Relaxed structures from a DFT study of the aqueous equilibrium [Cu(H2O)4]⁺ + C7H6N2 ⇌ [Cu(C7H6N2)(H2O)2]⁺ + 2 H2O; ligand, in any protonation state: benzimidazole

They can include metastable forms and fragments. Learned potentials proposed many of the starting structures.

A dissolved species (7 C, 1 Cu, 8 H, 2 N and 1 O atoms, charge +1, singlet), relaxed in B3LYP-D4 in a continuum of water:
19
pbc="F F F"
Cu 0.231 0.896 -2.547
C 0.562 -0.9 1.132
C 0.093 -1.081 2.436
C -1.039 -0.353 2.799
C -1.678 0.524 1.892
C -1.206 0.701 0.594
C -0.069 -0.027 0.219
N 0.633 -0.07 -0.986
C 1.635 -0.924 -0.806
N 1.632 -1.442 0.439
H 0.59 -1.759 3.132
H -1.443 -0.462 3.808
H -2.562 1.075 2.22
H -1.696 1.377 -0.11
H 2.378 -1.19 -1.555
O -0.216 1.925 -4.107
H -0.68 1.445 -4.814
H 0.528 2.379 -4.54
H 2.308 -2.116 0.794

A dissolved species (7 C, 1 Cu, 10 H, 2 N and 2 O atoms, charge +1, singlet), relaxed in B3LYP-D4 in a continuum of water:
22
pbc="F F F"
Cu -0.096 -0.091 2.21
C 0.564 -0.06 -1.88
C 0.14 0.248 -3.176
C -1.111 0.85 -3.297
C -1.909 1.135 -2.165
C -1.482 0.826 -0.876
C -0.226 0.22 -0.743
N 0.466 -0.202 0.392
C 1.613 -0.709 -0.042
N 1.717 -0.646 -1.387
H 0.76 0.026 -4.047
H -1.485 1.109 -4.291
H -2.884 1.608 -2.308
H -2.093 1.043 0.002
H 2.393 -1.131 0.59
O 1.67 -0.839 3.487
O -1.14 0.308 3.843
H 2.512 -0.977 -1.93
H 2.259 -1.434 2.996
H 1.407 -1.346 4.272
H -2.106 0.335 3.748
H -0.967 -0.273 4.602

A dissolved species (7 C, 1 Cu, 12 H, 2 N and 3 O atoms, charge +1, singlet), relaxed in B3LYP-D4 in a continuum of water:
25
pbc="F F F"
Cu 0.847 -0.88 -1.714
C -1.278 -0.576 1.847
C -1.743 0.217 2.902
C -1.403 1.568 2.865
C -0.628 2.108 1.813
C -0.168 1.313 0.765
C -0.502 -0.048 0.79
N -0.196 -1.079 -0.098
C -0.759 -2.169 0.401
N -1.415 -1.922 1.558
H -2.341 -0.206 3.711
H -1.744 2.226 3.667
H -0.387 3.173 1.824
H 0.428 1.73 -0.049
H -0.716 -3.161 -0.046
O -0.006 1.004 -2.852
O 2.769 0.399 -1.328
O 1.742 -1.658 -3.39
H 0.726 1.617 -3.025
H 3.515 -0.15 -1.041
H 1.244 -2.361 -3.837
H 2.594 0.983 -0.573
H 1.912 -0.994 -4.078
H -1.919 -2.615 2.109
H -0.569 1.479 -2.221

A dissolved species (7 C, 1 Cu, 12 H, 2 N and 3 O atoms, charge +1, singlet), relaxed in B3LYP-D4 in a continuum of water:
25
pbc="F F F"
Cu 1.294 -0.419 -1.279
C -1.097 0.882 1.882
C -2.367 1.098 2.427
C -3.457 0.777 1.62
C -3.286 0.26 0.315
C -2.019 0.046 -0.222
C -0.915 0.365 0.58
N 0.452 0.263 0.326
C 1.059 0.696 1.42
N 0.18 1.077 2.376
H -2.495 1.498 3.435
H -4.469 0.929 2.003
H -4.169 0.022 -0.282
H -1.879 -0.353 -1.229
H 2.138 0.75 1.562
O 3.581 -0.068 -1.076
O 1.246 -0.486 -3.357
O 1.785 -2.671 -1.328
H 3.802 0.875 -1.017
H 1.033 0.357 -3.788
H 1.992 -3.005 -0.441
H 2.087 -0.764 -3.753
H 1.016 -3.192 -1.608
H 0.43 1.44 3.294
H 4.059 -0.379 -1.861

A dissolved species (7 C, 1 Cu, 12 H, 2 N and 3 O atoms, charge +1, singlet), relaxed in B3LYP-D4 in a continuum of water:
25
pbc="F F F"
Cu 0.84 -0.873 -1.726
C -1.277 -0.581 1.84
C -1.737 0.209 2.899
C -1.398 1.561 2.864
C -0.628 2.104 1.81
C -0.172 1.312 0.758
C -0.506 -0.049 0.782
N -0.202 -1.078 -0.11
C -0.763 -2.17 0.388
N -1.414 -1.926 1.549
H -2.331 -0.215 3.71
H -1.735 2.217 3.67
H -0.387 3.169 1.823
H 0.42 1.731 -0.057
H -0.72 -3.161 -0.061
O -0.03 0.999 -2.866
O 2.755 0.407 -1.248
O 1.768 -1.601 -3.4
H 0.689 1.607 -3.099
H 3.514 -0.161 -1.043
H 1.319 -2.346 -3.832
H 2.595 0.9 -0.427
H 1.874 -0.933 -4.097
H -1.914 -2.62 2.1
H -0.563 1.496 -2.226

A dissolved species with 12 outer waters (7 C, 1 Cu, 34 H, 2 N and 14 O atoms, charge +1, singlet), relaxed in B3LYP-D4 in a continuum of water:
58
pbc="F F F"
Cu -0.132 -0.563 -0.381
C 0.279 -0.702 -4.497
C -0.297 -0.7 -5.773
C -1.687 -0.627 -5.832
C -2.477 -0.557 -4.661
C -1.899 -0.56 -3.393
C -0.502 -0.634 -3.321
N 0.354 -0.655 -2.222
C 1.585 -0.731 -2.718
N 1.593 -0.762 -4.067
H 0.316 -0.753 -6.675
H -2.181 -0.622 -6.807
H -3.564 -0.501 -4.756
H -2.503 -0.506 -2.485
H 2.496 -0.763 -2.123
O 1.861 -0.856 0.766
O -1.201 -0.303 1.235
H 2.439 -0.819 -4.661
H 2.722 -0.922 0.288
H 1.85 -1.559 1.46
H -1.566 0.623 1.286
H -0.74 -0.474 2.104
O -4.894 1.131 1.227
H -4.608 0.244 1.553
H -5.489 1.473 1.912
O 4.096 2.06 -0.065
H 4.817 2.44 0.458
H 3.314 2.057 0.537
O -3.702 -1.186 2.105
H -2.825 -1.072 1.672
H -3.992 -2.087 1.895
O 0.911 1.663 4.082
H 1.606 1.893 4.718
H 1.308 1.776 3.182
O -0.173 -0.82 3.659
H 0.281 0.016 3.921
H -1.042 -0.799 4.13
O -1.862 2.239 4.145
H -0.89 2.111 4.193
H -2.047 2.295 3.182
O -2.372 2.106 1.405
H -3.331 1.874 1.286
H -2.175 2.803 0.761
O 1.807 1.741 1.5
H 1.784 0.77 1.279
H 1.069 2.126 1.002
O 1.618 -2.672 2.807
H 0.911 -2.119 3.221
H 1.175 -3.489 2.533
O 4.249 -0.641 -0.581
H 4.304 0.332 -0.407
H 5.006 -1.025 -0.113
O -2.71 -0.376 4.65
H -2.511 0.58 4.502
H -3.166 -0.669 3.833
O 3.876 -0.931 -5.741
H 4.49 -0.186 -5.645
H 4.418 -1.716 -5.564

A dissolved species with 12 outer waters (7 C, 1 Cu, 36 H, 2 N and 15 O atoms, charge +1, singlet), relaxed in B3LYP-D4 in a continuum of water:
61
pbc="F F F"
Cu 0.663 -0.63 0.094
C -0.924 -0.35 3.92
C -1.276 0.445 5.016
C -1.161 1.824 4.853
C -0.709 2.39 3.639
C -0.36 1.596 2.549
C -0.473 0.207 2.702
N -0.21 -0.833 1.81
C -0.486 -1.954 2.471
N -0.915 -1.72 3.728
H -1.623 0.003 5.952
H -1.424 2.484 5.683
H -0.633 3.477 3.556
H -0.011 2.03 1.611
H -0.389 -2.958 2.062
O -0.16 1.34 -0.988
O 2.703 0.448 0.879
O 1.461 -1.229 -1.65
H 0.532 2.012 -0.806
H 3.487 0.065 0.407
H 0.756 -1.476 -2.302
H 2.873 0.34 1.826
H 1.979 -0.474 -2.045
H -1.189 -2.445 4.416
H -1.019 1.704 -0.682
O -2.847 -2.237 -1.955
H -2.871 -1.654 -1.151
H -2.969 -3.137 -1.619
O 1.694 1.398 -4.928
H 1.734 2.323 -5.215
H 0.795 1.289 -4.523
O -1.674 -3.638 5.666
H -2.393 -4.226 5.385
H -0.958 -4.238 5.929
O -2.905 -0.633 0.244
H -2.03 -0.74 0.655
H -2.934 0.319 -0.015
O 2.191 2.657 -0.56
H 2.455 2 0.131
H 2.52 3.52 -0.271
O -0.663 0.912 -3.621
H -0.677 -0.073 -3.655
H -0.416 1.103 -2.679
O 4.679 -0.518 -0.741
H 4.266 -0.076 -1.511
H 4.388 -1.455 -0.824
O 3.459 -3.023 -1.059
H 2.657 -2.488 -1.274
H 3.259 -3.444 -0.209
O 2.953 0.836 -2.557
H 2.603 1.082 -3.448
H 2.725 1.589 -1.969
O -2.809 1.987 -0.575
H -3.259 2.726 -0.139
H -3.06 2.025 -1.535
O -3.241 1.791 -3.252
H -2.329 1.485 -3.49
H -3.375 2.608 -3.755
O -0.572 -1.826 -3.324
H -0.478 -2.489 -4.024
H -1.408 -2.048 -2.83
